Relaxed surfaces of SrBeF4 (I41/a)

Miller indices refer to the conventional cell with roughly a = 5.1 Å, c = 11.4 Å. A slab's termination, or an adsorbate's site, needn't be the most stable one. Unless it was free, the lattice is the bulk crystal's, which may come from another functional.

A (001) slab (4 Be, 16 F and 4 Sr atoms), relaxed in r2SCAN:
24
Lattice="4.9797 0 0 0 4.9797 0 0 0 25.9951" pbc="T T F"
F 3.137 2.601 7.732
F 1.843 4.868 7.732
Be 2.49 3.735 8.546
Sr 0 1.245 8.566
F 1.306 3.139 9.414
F 3.673 4.33 9.414
F 1.288 0.709 10.667
F 3.692 1.781 10.667
Be 2.49 1.245 11.51
Sr 0 3.735 11.519
F 3.014 0.05 12.363
F 1.966 2.44 12.363
F 0.524 0.05 13.632
F 4.456 2.44 13.632
Be 0 1.245 14.485
Sr 2.49 3.735 14.476
F 3.778 0.709 15.328
F 1.202 1.781 15.328
F 3.796 3.139 16.581
F 1.184 4.33 16.581
Sr 2.49 1.245 17.429
Be 0 3.735 17.449
F 0.647 2.601 18.263
F 4.332 4.868 18.263

A (103) slab (8 Be, 32 F and 8 Sr atoms), relaxed in r2SCAN:
48
Lattice="4.9797 0 0 -2.4898 9.5366 0 0 0 27.6983" pbc="T T F"
F 3.416 2.215 7.994
F -0.83 6.456 8.008
F -0.001 9.343 7.974
Be 3.166 0.923 8.673
Sr 3.675 4.407 8.831
F 1.015 3.471 9.046
F 4.366 0.415 9.53
Sr -1.394 8.139 9.456
F 2.038 1.243 10.007
F 2.2 6.141 10.014
Be 1.384 2.703 10.301
F -0.162 5.531 10.837
F 2.628 3.427 10.913
F 0.72 7.879 10.999
Be 1.126 6.371 11.087
F 0.226 2.598 11.309
Sr 3.73 0.652 11.925
F -1.669 8.801 11.949
F 1.71 5.959 12.484
Sr 3.773 4.436 12.778
F 2.514 2.359 13.417
Be -1.26 8.324 13.381
F -0.799 6.837 13.482
F -0.055 9.197 13.818
F 0.055 1.648 13.881
F 0.799 4.007 14.216
Be 1.26 2.521 14.317
F 2.465 8.486 14.282
Sr 1.207 6.409 14.921
F 3.269 4.885 15.214
F 1.669 2.043 15.749
Sr 3.74 0.656 15.774
F -0.226 8.247 16.39
Be -1.126 4.473 16.611
F -0.72 2.965 16.699
F 2.352 7.417 16.786
F 0.162 5.313 16.861
Be -1.384 8.141 17.398
F 0.451 0.065 17.692
F 2.78 4.703 17.684
F 3.103 0.893 18.168
Sr 1.394 2.706 18.242
F -1.015 7.373 18.653
Sr 1.305 6.437 18.868
Be 4.303 0.385 19.025
F 0.001 1.502 19.724
F 0.83 4.389 19.69
F 1.563 8.63 19.704

A (105) slab (10 Be, 40 F and 10 Sr atoms), relaxed in r2SCAN:
60
Lattice="4.9797 0 0 -2.4898 13.789 0 0 0 25.9968" pbc="T T F"
F -0.895 9.579 7.636
F 0.987 6.602 7.725
Sr 3.577 7.447 8.085
F -0.051 12.508 8.183
F 1.998 4.378 8.491
F 3.34 1.075 8.751
Be 1.231 5.614 8.918
Be 0.606 13.45 9.132
F 2.083 9.021 9.407
Sr -1.446 11.018 9.385
F -0.174 5.36 9.581
F 1.812 12.763 9.847
Sr 3.58 3.118 9.885
F 2.205 6.395 9.862
F 0.88 2.054 9.993
F -0.236 8.165 10.169
F -0.524 13.465 10.466
Be 1.063 8.958 10.557
F 0.627 10.442 10.806
Be 1.323 1.069 11.05
F 2.612 1.671 11.714
F 2.418 4.436 11.721
Sr 3.699 6.571 11.766
F 1.712 8.315 11.815
F -1.708 11.091 12.017
F 0.199 0.738 12.052
F -0.039 3.753 12.147
Sr 1.148 12.478 12.236
Be 1.24 4.419 12.722
F 0.854 5.926 12.965
F -0.854 8.768 13.032
Be -1.24 10.275 13.274
Sr 3.832 2.215 13.761
F 2.291 0.167 13.945
F 0.039 10.941 13.85
F 1.708 3.602 13.98
F 3.268 6.378 14.181
Sr 1.281 8.123 14.231
F 2.561 10.257 14.276
F 2.368 13.022 14.283
Be -1.323 13.625 14.947
F -0.627 4.252 15.191
Be 3.917 5.736 15.44
F 0.524 1.228 15.53
F 0.236 6.529 15.828
F -0.88 12.64 16.004
F 3.167 1.93 16.15
F 2.775 8.298 16.135
Sr 1.4 11.576 16.112
F 0.174 9.333 16.415
Sr 1.446 3.675 16.612
F 2.896 5.672 16.59
Be 4.373 1.243 16.865
Be -1.231 9.079 17.078
F 1.639 13.619 17.246
F 2.982 10.316 17.506
F 0.051 2.186 17.814
Sr 1.403 7.247 17.912
F -0.987 8.092 18.272
F 0.895 5.114 18.361
